Relaxed surfaces of InTeTa8 (P4/nmm)

Miller indices refer to the conventional cell with roughly a = 3.3 Å, c = 36.4 Å. A slab's termination, or an adsorbate's site, needn't be the most stable one. Unless it was free, the lattice is the bulk crystal's, which may come from another functional.

A (001) slab with Ta16Te2 beyond the crystal's formula (2 In, 32 Ta and 4 Te atoms), relaxed in r2SCAN+rVV10:
38
Lattice="3.3459 0 0 0 3.3459 0 0 0 78.3433" pbc="T T F"
Te 2.509 2.509 7.366
Ta 0.836 0.836 8.988
Ta 2.509 2.509 10.541
Ta 0.836 0.836 12.138
Ta 2.509 2.509 13.775
Ta 0.836 0.836 15.387
Ta 2.509 2.509 17.004
Ta 0.836 0.836 18.627
Ta 2.509 2.509 20.252
Ta 0.836 0.836 21.875
Ta 2.509 2.509 23.5
Ta 0.836 0.836 25.123
Ta 2.509 2.509 26.738
Ta 0.836 0.836 28.352
Ta 2.509 2.509 29.982
Ta 0.836 0.836 31.578
Ta 2.509 2.509 33.159
Te 0.836 0.836 34.733
In 0.836 0.836 38.024
In 2.509 2.509 40.319
Te 2.509 2.509 43.61
Ta 0.836 0.836 45.184
Ta 2.509 2.509 46.765
Ta 0.836 0.836 48.362
Ta 2.509 2.509 49.991
Ta 0.836 0.836 51.605
Ta 2.509 2.509 53.22
Ta 0.836 0.836 54.843
Ta 2.509 2.509 56.468
Ta 0.836 0.836 58.091
Ta 2.509 2.509 59.716
Ta 0.836 0.836 61.339
Ta 2.509 2.509 62.956
Ta 0.836 0.836 64.568
Ta 2.509 2.509 66.205
Ta 0.836 0.836 67.802
Ta 2.509 2.509 69.355
Te 0.836 0.836 70.978

A (001) slab (2 In, 16 Ta and 2 Te atoms), relaxed in r2SCAN+rVV10:
20
Lattice="3.3459 0 0 0 3.3459 0 0 0 48.7681" pbc="T T F"
In 2.509 2.509 7.565
Te 2.509 2.509 10.7
Ta 0.836 0.836 12.283
Ta 2.509 2.509 13.874
Ta 0.836 0.836 15.468
Ta 2.509 2.509 17.099
Ta 0.836 0.836 18.712
Ta 2.509 2.509 20.326
Ta 0.836 0.836 21.95
Ta 2.509 2.509 23.573
Ta 0.836 0.836 25.195
Ta 2.509 2.509 26.818
Ta 0.836 0.836 28.442
Ta 2.509 2.509 30.056
Ta 0.836 0.836 31.669
Ta 2.509 2.509 33.3
Ta 0.836 0.836 34.895
Ta 2.509 2.509 36.485
Te 0.836 0.836 38.069
In 0.836 0.836 41.203

A (001) slab with In2 beyond the crystal's formula (6 In, 32 Ta and 4 Te atoms), relaxed in r2SCAN+rVV10:
42
Lattice="3.3459 0 0 0 6.6919 0 0 0 53.2907" pbc="T T F"
In 0.836 4.192 7.946
In 2.509 2.308 9.827
In 2.509 6.077 9.826
Te 2.509 2.516 12.963
Te 2.509 5.864 12.963
Ta 0.836 0.844 14.558
Ta 0.836 4.189 14.561
Ta 2.509 2.517 16.143
Ta 2.509 5.862 16.142
Ta 0.836 0.843 17.735
Ta 0.836 4.189 17.735
Ta 2.509 2.517 19.369
Ta 2.509 5.86 19.369
Ta 0.836 0.841 20.979
Ta 0.836 4.187 20.98
Ta 2.509 2.513 22.592
Ta 2.509 5.859 22.592
Ta 0.836 0.839 24.215
Ta 0.836 4.184 24.214
Ta 2.509 2.51 25.836
Ta 2.509 5.856 25.835
Ta 0.836 0.836 27.456
Ta 0.836 4.182 27.455
Ta 2.509 2.507 29.077
Ta 2.509 5.853 29.076
Ta 0.836 0.833 30.699
Ta 0.836 4.179 30.698
Ta 2.509 2.505 32.31
Ta 2.509 5.851 32.311
Ta 0.836 0.832 33.921
Ta 0.836 4.175 33.921
Ta 2.509 2.503 35.555
Ta 2.509 5.849 35.556
Ta 0.836 0.83 37.148
Ta 0.836 4.175 37.148
Ta 2.509 2.502 38.73
Ta 2.509 5.848 38.733
Te 0.836 0.828 40.328
Te 0.836 4.176 40.328
In 0.836 0.614 43.465
In 0.836 4.384 43.464
In 2.509 2.5 45.345

A (001) slab with In2 beyond the crystal's formula (4 In, 16 Ta and 2 Te atoms), relaxed in r2SCAN+rVV10:
22
Lattice="3.3459 0 0 0 3.3459 0 0 0 53.2907" pbc="T T F"
In 0.836 0.836 7.551
In 2.509 2.509 9.793
Te 2.509 2.509 12.968
Ta 0.836 0.836 14.539
Ta 2.509 2.509 16.134
Ta 0.836 0.836 17.73
Ta 2.509 2.509 19.355
Ta 0.836 0.836 20.97
Ta 2.509 2.509 22.585
Ta 0.836 0.836 24.209
Ta 2.509 2.509 25.834
Ta 0.836 0.836 27.457
Ta 2.509 2.509 29.082
Ta 0.836 0.836 30.706
Ta 2.509 2.509 32.321
Ta 0.836 0.836 33.935
Ta 2.509 2.509 35.56
Ta 0.836 0.836 37.157
Ta 2.509 2.509 38.751
Te 0.836 0.836 40.322
In 0.836 0.836 43.498
In 2.509 2.509 45.74
